Relaxed structures: P63/mmc Cd(0001) on Im-3m W(111)

9 cells of Cd(0001) on 4 of W(111), with [2-1-10] along [10-1]; the film is strained by −0.1% and −0.1% in the plane and +0.3% along its normal. The learned potential PET-MAD placed the film on the substrate, for up to three pairs of terminations. DFT then relaxed up to 6 Å on each side of the interface, with the rest of the substrate held and the rest of the film rigid, and the same atoms of each slab alone.

The interface (Cd45W52), relaxed in r2SCAN+rVV10:
97
Lattice="8.9346 0 0 -4.4673 7.7376 0 0 0 38.4" pbc="T T F"
W -2.229 3.865 7.391
W 2.238 3.865 7.391
W -4.463 7.734 7.391
W 0.005 7.734 7.391
W 2.24 1.286 8.122
W 6.708 1.286 8.122
W 0.007 5.154 8.122
W 4.474 5.154 8.122
W 0.004 2.573 8.909
W 4.471 2.573 8.909
W -2.229 6.442 8.909
W 2.238 6.442 8.909
W -2.23 3.867 9.879
W 2.238 3.867 9.879
W -4.463 7.735 9.879
W 0.004 7.735 9.879
W 2.237 1.288 10.795
W 6.704 1.288 10.795
W 0.003 5.157 10.795
W 4.47 5.157 10.795
W 0.002 2.579 11.705
W 4.469 2.579 11.705
W -2.232 6.447 11.705
W 2.235 6.447 11.705
W 0 0 12.628
W 4.467 0 12.628
W -2.234 3.869 12.628
W 2.234 3.869 12.628
W 6.702 1.291 13.546
W 2.234 1.29 13.553
W 0 5.158 13.552
W 4.469 5.159 13.554
W 0.003 2.583 14.448
W 4.463 2.584 14.446
W 2.234 6.444 14.447
W -2.236 6.45 14.464
W 0.002 0.005 15.375
W 4.467 0.001 15.366
W -2.231 3.871 15.375
W 2.23 3.87 15.391
W 6.7 1.292 16.224
W -0.004 5.162 16.247
W 2.235 1.29 16.251
W 4.468 5.16 16.255
W 0.011 2.588 17.203
W 4.454 2.592 17.18
W 2.234 6.438 17.18
W -2.24 6.45 17.24
W 4.496 0.01 17.948
W 8.917 0.009 17.96
W 6.704 3.84 17.959
W 2.248 3.872 18.023
Cd 2.225 1.147 19.199
Cd 6.699 1.294 19.188
Cd -0.131 5.225 19.189
Cd 4.629 5.253 19.199
Cd 0.008 2.587 20.143
Cd 4.447 2.634 20.074
Cd 2.273 6.411 20.071
Cd -0.248 7.587 20.873
Cd -2.265 4.303 21.012
Cd -4.103 7.501 21.008
Cd 2.253 3.883 21.31
Cd 7.191 1.66 22.663
Cd 4.261 1.966 22.925
Cd 4.367 5.172 22.921
Cd -1.932 6.688 22.934
Cd 1.609 6.684 22.915
Cd 1.263 1.661 22.981
Cd -0.181 4.275 22.953
Cd -0.197 0.819 25.466
Cd 2.781 0.819 25.466
Cd 5.759 0.819 25.466
Cd -1.687 3.398 25.466
Cd 1.292 3.398 25.466
Cd 4.27 3.398 25.466
Cd -3.176 5.978 25.466
Cd -0.197 5.978 25.466
Cd 2.781 5.978 25.466
Cd 1.289 1.68 28.195
Cd 4.267 1.68 28.195
Cd 7.245 1.68 28.195
Cd -0.2 4.259 28.195
Cd 2.778 4.259 28.195
Cd 5.756 4.259 28.195
Cd -1.689 6.839 28.195
Cd 1.289 6.839 28.195
Cd 4.267 6.839 28.195
Cd -0.202 0.819 31.012
Cd 2.776 0.819 31.012
Cd 5.754 0.819 31.012
Cd -1.691 3.398 31.012
Cd 1.287 3.398 31.012
Cd 4.265 3.398 31.012
Cd -3.18 5.977 31.012
Cd -0.202 5.977 31.012
Cd 2.776 5.977 31.012

The strained slab of P63/mmc Cd(0001) alone (Cd45), relaxed in r2SCAN+rVV10:
45
Lattice="8.9346 0 0 -4.4673 7.7376 0 0 0 25.6" pbc="T T F"
Cd -0.165 0.818 7.35
Cd 2.813 0.818 7.35
Cd 5.791 0.818 7.35
Cd -1.654 3.397 7.35
Cd 1.324 3.397 7.35
Cd 4.302 3.397 7.35
Cd -3.144 5.976 7.35
Cd -0.165 5.976 7.35
Cd 2.813 5.976 7.35
Cd 1.321 1.682 10.088
Cd 4.3 1.682 10.088
Cd 7.278 1.682 10.088
Cd -0.168 4.261 10.088
Cd 2.811 4.261 10.088
Cd 5.789 4.261 10.088
Cd -1.657 6.841 10.088
Cd 1.321 6.841 10.088
Cd 4.3 6.841 10.088
Cd -0.163 0.82 12.794
Cd 2.816 0.82 12.794
Cd 5.794 0.82 12.794
Cd -1.652 3.4 12.794
Cd 1.326 3.4 12.794
Cd 4.305 3.4 12.794
Cd -3.141 5.979 12.794
Cd -0.163 5.979 12.794
Cd 2.816 5.979 12.794
Cd 1.323 1.681 15.523
Cd 4.302 1.681 15.523
Cd 7.28 1.681 15.523
Cd -0.165 4.26 15.523
Cd 2.813 4.26 15.523
Cd 5.791 4.26 15.523
Cd -1.655 6.84 15.523
Cd 1.323 6.84 15.523
Cd 4.302 6.84 15.523
Cd -0.167 0.82 18.34
Cd 2.811 0.82 18.34
Cd 5.789 0.82 18.34
Cd -1.657 3.399 18.34
Cd 1.322 3.399 18.34
Cd 4.3 3.399 18.34
Cd -3.146 5.978 18.34
Cd -0.167 5.978 18.34
Cd 2.811 5.978 18.34
